Relaxed surfaces of Ba4Zr3TeO12 (R3m)

Miller indices refer to the conventional cell with roughly a = 12.0 Å, c = 7.4 Å. A slab's termination, or an adsorbate's site, needn't be the most stable one. Unless it was free, the lattice is the bulk crystal's, which may come from another functional.

A (02-21) slab (12 Ba, 36 O, 3 Te and 9 Zr atoms), relaxed in r2SCAN with the first 20 atoms held:
60
Lattice="8.4827 0 0 0.0625 8.4825 0 0 0 26.5231" pbc="T T F"
O 1.97 4.359 12.141
O 4.172 6.545 12.141
O 1.92 0.118 12.16
Zr 1.995 2.249 12.214
Zr 2.04 6.491 12.201
Zr 6.281 6.504 12.214
O 8.413 6.564 12.16
O 6.308 0.192 12.289
O 3.971 2.128 12.336
Te 6.326 2.172 12.292
O 8.307 2.176 12.289
O 6.388 4.528 12.336
O 2.146 6.383 14.178
Ba 4.067 0.136 14.343
O 6.308 2.191 14.272
O 1.92 2.32 14.345
Ba 4.137 4.377 14.304
Ba 8.379 4.416 14.343
O 6.211 6.58 14.345
Ba 8.385 0.098 14.382
O 6.218 0.072 7.943
O 8.427 2.265 7.943
Zr 6.294 2.205 8.025
Te 2.152 6.378 8
Zr 2.03 2.193 8.135
O 4.141 2.262 8.095
O 6.253 4.359 8.095
Zr 6.337 6.469 8.135
O 2.057 0.198 8.241
O 2.09 4.395 8.229
O 4.135 6.425 8.229
O 8.332 6.428 8.241
Ba 8.407 0.077 9.948
O 6.389 2.11 9.936
O 2.049 6.481 9.947
Ba 4.133 0.117 9.974
Ba 4.205 4.309 9.999
Ba 8.398 4.35 9.974
O 1.945 2.278 10.125
O 6.253 6.554 10.125
O 4.121 2.341 16.441
O 6.174 4.379 16.441
O 2.041 4.497 16.424
O 4.033 6.475 16.424
O 6.178 0.16 16.477
Zr 2.005 2.319 16.486
Zr 6.214 2.286 16.481
O 8.34 2.306 16.477
Te 2.068 6.462 16.547
Zr 6.211 6.495 16.486
O 2.061 0.348 16.77
O 8.182 6.424 16.77
Ba 8.276 0.208 18.316
Ba 4.174 0.136 18.414
Ba 8.378 4.309 18.414
Ba 4.129 4.386 18.442
O 6.269 2.23 18.504
O 1.926 2.641 18.529
O 2.155 6.375 18.508
O 5.89 6.576 18.529

A (02-21) slab (12 Ba, 36 O, 3 Te and 9 Zr atoms), relaxed in r2SCAN with the first 20 atoms held:
60
Lattice="8.4827 0 0 0.0625 8.4825 0 0 0 26.6815" pbc="T T F"
O 6.388 2.111 12.141
O 2.129 6.4 12.235
Ba 4.137 0.144 12.306
Ba 8.379 0.105 12.267
O 1.97 2.307 12.308
Ba 4.207 4.308 12.345
Ba 8.371 4.346 12.306
O 6.224 6.53 12.308
O 1.97 4.359 14.345
O 4.172 6.545 14.345
O 1.92 0.118 14.364
Zr 1.995 2.249 14.418
Zr 2.04 6.491 14.405
Zr 6.281 6.504 14.418
O 8.413 6.564 14.364
O 6.308 0.192 14.492
O 3.971 2.128 14.54
Te 6.326 2.172 14.496
O 8.307 2.176 14.492
O 6.388 4.528 14.54
O 6.378 2.121 8.04
O 2.27 6.259 8.032
O 1.99 2.543 8.073
Ba 4.167 4.347 8.133
O 5.988 6.511 8.073
Ba 4.207 0.086 8.188
Ba 8.428 4.277 8.188
Ba 8.317 0.167 8.304
O 2.2 0.317 9.954
O 8.212 6.284 9.954
O 6.221 0.086 10.105
Zr 6.252 2.248 10.09
Zr 2.053 2.285 10.092
O 4.17 2.322 10.143
O 8.413 2.262 10.105
O 6.193 4.329 10.143
Te 2.127 6.403 10.055
Zr 6.246 6.446 10.092
O 2.108 4.444 10.217
O 4.086 6.408 10.217
O 1.895 2.319 16.526
O 6.212 6.604 16.526
Ba 4.098 0.126 16.609
Ba 8.405 0.078 16.641
O 6.337 2.161 16.555
Ba 4.177 4.338 16.579
Ba 8.389 4.386 16.609
O 2.047 6.484 16.641
O 2.031 0.225 18.376
O 2.07 4.421 18.415
O 4.109 6.445 18.415
O 8.306 6.453 18.376
Zr 2.003 2.216 18.478
Zr 6.264 2.235 18.542
O 4.134 2.284 18.485
O 6.23 4.366 18.485
Zr 6.314 6.496 18.478
O 6.199 0.134 18.628
O 8.366 2.284 18.628
Te 2.137 6.393 18.621
